Relaxed structures: AuAsTe

Films of AuAsTe were cut with (001), (010) or (110) faces. Each has the bulk's composition, and bare surfaces. Indices refer to the conventional cell of the ordered crystal (Pnma). The in-plane lattice was held at the bulk's, and all atoms relaxed.

The (001) surface of AuAsTe (Pnma), 8.6 Å film, relaxed in PBEsol:
18
Lattice="12.7875 0 0 0 4.4747 0 0 0 20.5074" pbc="T T F"
As 6.268 3.356 6.239
Te 1.707 3.356 6.725
Au 4.198 3.356 7.558
Au 10.459 3.356 8.113
Te 7.85 3.356 8.179
As 0.022 3.356 8.653
Te 4.571 1.119 9.17
Au 9.117 1.119 9.436
As 0.441 1.119 9.911
As 6.834 1.119 10.596
Au 2.723 1.119 11.072
Te 10.965 1.119 11.338
As 6.416 3.356 11.855
Te 1.456 3.356 12.328
Au 4.065 3.356 12.395
Au 10.592 3.356 12.949
Te 8.101 3.356 13.783
As 12.662 3.356 14.268

The (010) surface of AuAsTe (Pnma), 9.0 Å film, relaxed in PBEsol:
24
Lattice="5.7481 0 0 0 12.7875 0 0 0 19.7172" pbc="T T F"
Te 5.084 1.687 6.37
Te 3.538 8.081 6.37
As 5.339 6.239 6.694
As 3.283 12.632 6.694
Au 4.251 4.077 7.108
Au 4.371 10.471 7.108
Te 1.949 4.272 8.507
Te 0.925 10.666 8.507
As 2.098 0.229 8.784
As 0.776 6.623 8.784
Au 0.248 1.97 8.855
Au 2.626 8.364 8.855
Au 3.123 4.424 10.862
As 4.972 6.165 10.934
Au 5.5 10.818 10.862
As 3.65 12.558 10.934
Te 4.823 2.121 11.21
Te 3.799 8.515 11.21
Au 1.377 2.317 12.609
Au 1.497 8.71 12.609
As 2.465 0.155 13.023
As 0.409 6.549 13.023
Te 2.21 4.707 13.347
Te 0.664 11.101 13.347

The (110) surface of AuAsTe (Pnma), 8.5 Å film, relaxed in PBEsol:
24
Lattice="13.5478 0 0 0 5.7481 0 0 0 20.7032" pbc="T T F"
As 12.392 3.206 6.899
Te 2.666 4.305 7.006
Te 0.727 1.237 7.101
As 4.795 5.669 7.4
Au 11.06 1.472 8.023
Au 5.983 3.781 8.294
Te 9.842 5.039 8.705
Au 1.943 2.565 9.012
As 12.204 3.911 9.233
Au 13.468 0.486 9.469
Te 6.909 1.691 9.515
As 4.349 1.005 9.618
As 4.757 4.743 11.085
Te 2.197 4.057 11.188
Au 9.186 5.262 11.234
As 10.45 1.837 11.47
Au 7.163 3.183 11.691
Te 12.812 0.709 11.999
Au 3.123 1.967 12.409
Au 11.593 4.276 12.68
As 4.311 0.079 13.303
Te 8.379 4.511 13.602
Te 6.44 1.444 13.697
As 10.262 2.542 13.804
